Relaxed crystal structures

Ca2Ga3 (Fdd2), relaxed in BEEF-vdW:
{"group": "Fdd2", "cell": {"a": 10.318, "b": 15.208, "c": 6.101}, "sites": [["Ca", "16b", 0.0784, 0.197, 0], ["Ga", "8a", 0, 0, 0.1921], ["Ga", "16b", 0.0733, 0.1217, 0.5116]]}
